Relaxed structures: Fd-3m MgAl2O4(100) on Fm-3m MgS(100)

2 cells of MgAl2O4(100) on 5 of MgS(100), with [010] along [01-3]; the film is strained by +1.6% and +1.6% in the plane and −1.8% along its normal. The learned potential PET-MAD placed the film on the substrate, for up to three pairs of terminations. DFT then relaxed up to 6 Å on each side of the interface, with the rest of the substrate held and the rest of the film rigid, and the same atoms of each slab alone.

The interface (36 Al, 53 Mg, 72 O and 35 S atoms), relaxed in r2SCAN+rVV10:
196
Lattice="3.6629 7.3259 0 -7.3259 3.6629 0 0 0 50.4" pbc="T T F"
S -1.833 1.828 7.309
S -5.496 5.491 7.309
S -1.833 5.491 7.309
S 1.83 5.491 7.309
S -1.833 9.153 7.309
Mg -3.666 3.662 7.493
Mg -0.003 3.662 7.493
Mg -3.666 7.325 7.493
Mg -0.003 7.325 7.493
Mg 3.66 7.325 7.493
Mg -1.832 1.831 9.921
Mg -5.495 5.494 9.921
Mg -1.832 5.494 9.921
Mg 1.831 5.494 9.921
Mg -1.832 9.156 9.921
S -3.664 3.66 10
S -0.001 3.66 10
S -3.664 7.323 10
S -0.001 7.323 10
S -3.664 10.986 10
Mg 0 0 12.564
S -1.832 1.831 12.564
Mg -3.663 3.663 12.564
Mg 0 3.663 12.564
S -5.494 5.494 12.564
S -1.832 5.494 12.564
S 1.831 5.494 12.564
Mg -3.663 7.326 12.564
Mg 0 7.326 12.564
S -1.832 9.157 12.564
S 0 0 15.155
Mg -1.832 1.831 15.155
S -3.663 3.663 15.155
S 0 3.663 15.155
Mg -5.494 5.494 15.155
Mg -1.832 5.494 15.155
Mg 1.831 5.494 15.155
S -3.663 7.326 15.155
S 0 7.326 15.155
Mg -1.832 9.157 15.155
Mg 0 0 17.745
S -1.832 1.831 17.745
Mg -3.663 3.663 17.745
Mg 0 3.663 17.745
S -5.494 5.494 17.745
S -1.832 5.494 17.745
S 1.831 5.494 17.745
Mg -3.663 7.326 17.745
Mg 0 7.326 17.745
S -1.832 9.157 17.745
Mg -1.816 1.808 20.293
S -3.678 3.676 20.308
Mg -1.825 5.479 20.341
Mg 1.822 5.538 20.337
S -3.652 7.341 20.286
Mg -1.828 9.14 20.333
S -3.625 10.952 20.332
S 0.017 3.722 20.371
Mg -5.507 5.53 20.359
S -0.047 7.292 20.39
S -1.822 1.764 22.691
Mg -3.774 3.523 22.799
Mg -3.664 7.314 22.765
Mg -7.115 3.927 22.942
S -5.403 5.594 22.91
Mg -0.073 3.514 23.055
S 1.898 5.399 23.084
S -1.924 5.594 23.149
Mg -0.039 7.439 23.146
S -1.963 9.108 23.071
O -3.643 3.356 24.712
O -0.574 3.679 24.948
Al 2.189 6.703 24.901
O 0.011 0.275 25.001
Al -2.205 4.193 25.042
O 0.569 7.333 25
Mg -1.406 9.783 25.595
Mg 0.751 4.426 26.068
O 2.136 5.918 26.47
Al 0.047 1.129 26.645
O -2.756 4.793 26.698
O -3.651 7.062 26.754
Al 0.664 7.398 26.816
O -1.731 1.435 26.896
O 1.055 2.657 26.919
O -5.521 3.9 26.926
O -1.083 8.199 26.948
Al -4.546 5.505 26.998
O -0.332 5.74 27.029
Al -1.977 6.505 27.063
Mg -2.303 3.096 27.799
Mg -4.17 8.633 27.804
O 0.145 1.005 28.705
Al -5.577 3.693 28.833
O -4.779 5.462 28.817
O 0.622 7.307 28.752
O -3.892 2.736 28.927
Al 0.849 2.774 28.861
O -0.83 3.737 28.929
O 1.584 4.555 28.93
Al -0.103 5.545 28.876
O -1.79 6.555 28.875
Al -1.011 8.322 28.867
O -2.692 9.272 28.93
Mg 2.223 7.834 29.768
Mg -3.296 5.99 29.919
O 0.781 2.956 30.75
O -5.527 3.541 30.749
O -0.033 5.372 30.749
O -1.05 8.45 30.75
Al -3.747 2.79 30.835
Al -0.999 3.706 30.835
Al 1.747 4.622 30.835
Al -2.831 9.201 30.835
O -1.966 2.04 30.921
O -2.78 4.456 30.921
O 2.714 6.287 30.921
O -3.797 7.535 30.921
Mg -6.037 5.079 31.825
Mg -0.542 6.911 31.825
O -3.582 2.841 32.73
O -1.165 3.655 32.729
O 1.913 4.673 32.73
O -2.996 9.15 32.729
Al -1.915 1.874 32.815
Al -2.832 4.621 32.815
Al 2.662 6.452 32.815
Al -3.747 7.369 32.815
O -0.25 0.907 32.9
O -4.498 5.589 32.9
O -2.081 6.402 32.9
O 0.997 7.42 32.9
Mg 0.373 4.163 33.806
Mg -1.458 9.658 33.806
O -1.864 1.709 34.709
O -2.882 4.787 34.709
O 2.613 6.619 34.709
O -3.696 7.204 34.709
Al -0.084 0.959 34.795
Al -4.662 5.538 34.795
Al -1.915 6.453 34.795
Al 0.832 7.369 34.795
O 0.883 2.624 34.881
O -5.629 3.872 34.881
O -0.134 5.703 34.881
O -0.949 8.119 34.881
Mg -2.374 3.248 35.784
Mg -4.205 8.742 35.784
O 0.081 1.01 36.689
O -4.828 5.487 36.689
O -1.75 6.504 36.689
O 0.666 7.318 36.689
Al 0.831 2.789 36.775
Al -5.578 3.706 36.775
Al -0.084 5.537 36.775
Al -1.001 8.284 36.775
O -3.913 2.739 36.86
O -0.835 3.757 36.86
O 1.582 4.57 36.86
O -2.666 9.252 36.86
Mg -3.31 6.052 37.756
Mg 2.184 7.883 37.756
Al -3.746 2.808 38.738
O 0.776 2.95 38.684
O -5.533 3.542 38.657
Al 1.748 4.64 38.738
O -0.038 5.373 38.657
O -1.055 8.444 38.684
Al -0.97 3.693 38.77
O -2.705 4.5 38.755
O 2.789 6.332 38.755
Al -2.802 9.188 38.77
O -1.973 2.074 38.885
O -3.805 7.568 38.885
Mg -6.177 5.018 39.758
Mg -0.683 6.849 39.758
O -3.607 2.991 40.565
Al -2.802 4.715 40.554
O 1.887 4.822 40.565
Al 2.692 6.546 40.554
O -1.174 3.714 40.816
O -4.524 5.474 40.761
O 0.971 7.305 40.761
O -3.005 9.208 40.816
O -0.421 0.935 40.896
Al -2.025 1.933 40.868
O -2.252 6.43 40.896
Al -3.857 7.428 40.868
Mg -4.893 2.506 41.987
Mg 0.602 4.337 41.987
Al -4.983 5.461 42.495
Al 0.511 7.293 42.495
O -3.076 1.658 42.593
O -4.907 7.153 42.593
O -5.262 3.964 43.118
O 0.233 5.796 43.118

The strained slab of Fd-3m MgAl2O4(100) alone (36 Al, 18 Mg and 72 O atoms), relaxed in r2SCAN+rVV10:
126
Lattice="3.6629 7.3259 0 -7.3259 3.6629 0 0 0 32" pbc="T T F"
O -3.834 2.872 6.811
O -0.76 3.58 6.883
O 0.83 7.245 7.043
Al 2.376 6.625 7.055
Al -2.31 3.225 7.391
O -7.175 3.81 7.352
Mg -1.734 9.904 7.724
Mg 0.622 4.334 7.866
O 2.418 5.176 7.918
Al 0.49 7.626 8.717
Al 0.043 1.236 8.784
O -1.825 1.711 8.778
O -2.754 4.556 8.824
O -3.551 6.854 8.933
O 1.078 2.691 9.005
O -0.198 5.748 9.031
O -1.197 8.182 8.972
O -5.495 3.912 9.125
Al -4.49 5.396 9.136
Al -1.923 6.265 9.096
Mg -4.174 8.491 9.707
Mg -2.322 3.12 10.087
O 0.05 1.029 10.718
O 0.664 7.395 10.693
Al 0.877 2.814 10.916
Al -5.617 3.687 10.933
Al -0.02 5.571 10.896
O -1.707 6.489 10.924
Al -1.06 8.303 10.897
O -3.936 2.712 11.031
O -0.78 3.762 11.012
O 1.628 4.6 10.986
O -4.823 5.459 10.964
O -2.74 9.251 10.98
Mg 2.199 7.813 11.852
Mg -3.268 6.009 11.964
O 0.781 2.958 12.813
O -5.527 3.543 12.812
O -0.033 5.375 12.812
O -1.05 8.452 12.813
Al -3.747 2.793 12.898
Al -0.999 3.709 12.898
Al 1.747 4.624 12.898
Al -2.831 9.203 12.898
O -1.966 2.042 12.984
O -2.78 4.458 12.984
O 2.714 6.29 12.984
O -3.797 7.537 12.984
Mg -6.037 5.082 13.887
Mg -0.542 6.913 13.887
O -3.582 2.844 14.793
O -1.165 3.658 14.792
O 1.913 4.675 14.793
O -2.997 9.152 14.792
Al -1.915 1.877 14.878
Al -2.832 4.623 14.878
Al 2.662 6.455 14.878
Al -3.747 7.371 14.878
O -0.25 0.909 14.963
O -4.498 5.591 14.963
O -2.081 6.404 14.963
O 0.997 7.423 14.963
Mg 0.373 4.166 15.869
Mg -1.458 9.66 15.869
O -1.864 1.712 16.771
O -2.882 4.79 16.772
O 2.613 6.621 16.772
O -3.696 7.206 16.771
Al -0.084 0.961 16.858
O 0.883 2.627 16.944
O -5.629 3.874 16.944
Al -4.662 5.54 16.857
O -0.134 5.705 16.944
Al -1.916 6.456 16.858
Al 0.832 7.372 16.857
O -0.949 8.121 16.944
Mg -2.374 3.25 17.847
Mg -4.205 8.745 17.847
O 0.081 1.012 18.752
Al 0.831 2.792 18.838
Al -5.578 3.708 18.837
O -4.828 5.489 18.752
Al -0.084 5.54 18.837
O -1.75 6.507 18.752
O 0.666 7.321 18.752
Al -1.001 8.286 18.838
O -3.913 2.741 18.923
O -0.835 3.76 18.923
O 1.582 4.572 18.923
O -2.666 9.254 18.923
Mg -3.31 6.054 19.819
Mg 2.184 7.886 19.819
O 0.776 2.952 20.747
O -5.533 3.544 20.72
O -0.038 5.375 20.72
O -1.055 8.447 20.747
Al -3.747 2.811 20.801
Al -0.97 3.696 20.832
O -2.705 4.503 20.818
Al 1.748 4.642 20.801
O 2.789 6.334 20.818
Al -2.802 9.19 20.832
O -1.973 2.076 20.948
O -3.805 7.57 20.948
Mg -6.177 5.02 21.821
Mg -0.683 6.852 21.821
O -3.607 2.993 22.628
Al -2.802 4.717 22.617
O 1.887 4.825 22.628
Al 2.692 6.549 22.617
O -4.524 5.476 22.823
O 0.971 7.308 22.823
Al -2.026 1.936 22.931
O -1.174 3.716 22.879
Al -3.857 7.43 22.931
O -3.005 9.211 22.879
O -0.421 0.937 22.959
O -2.252 6.432 22.959
Mg -4.893 2.508 24.05
Mg 0.602 4.34 24.05
Al -4.983 5.464 24.558
Al 0.511 7.295 24.558
O -3.076 1.661 24.656
O -4.907 7.155 24.656
O -5.262 3.967 25.181
O 0.232 5.798 25.181
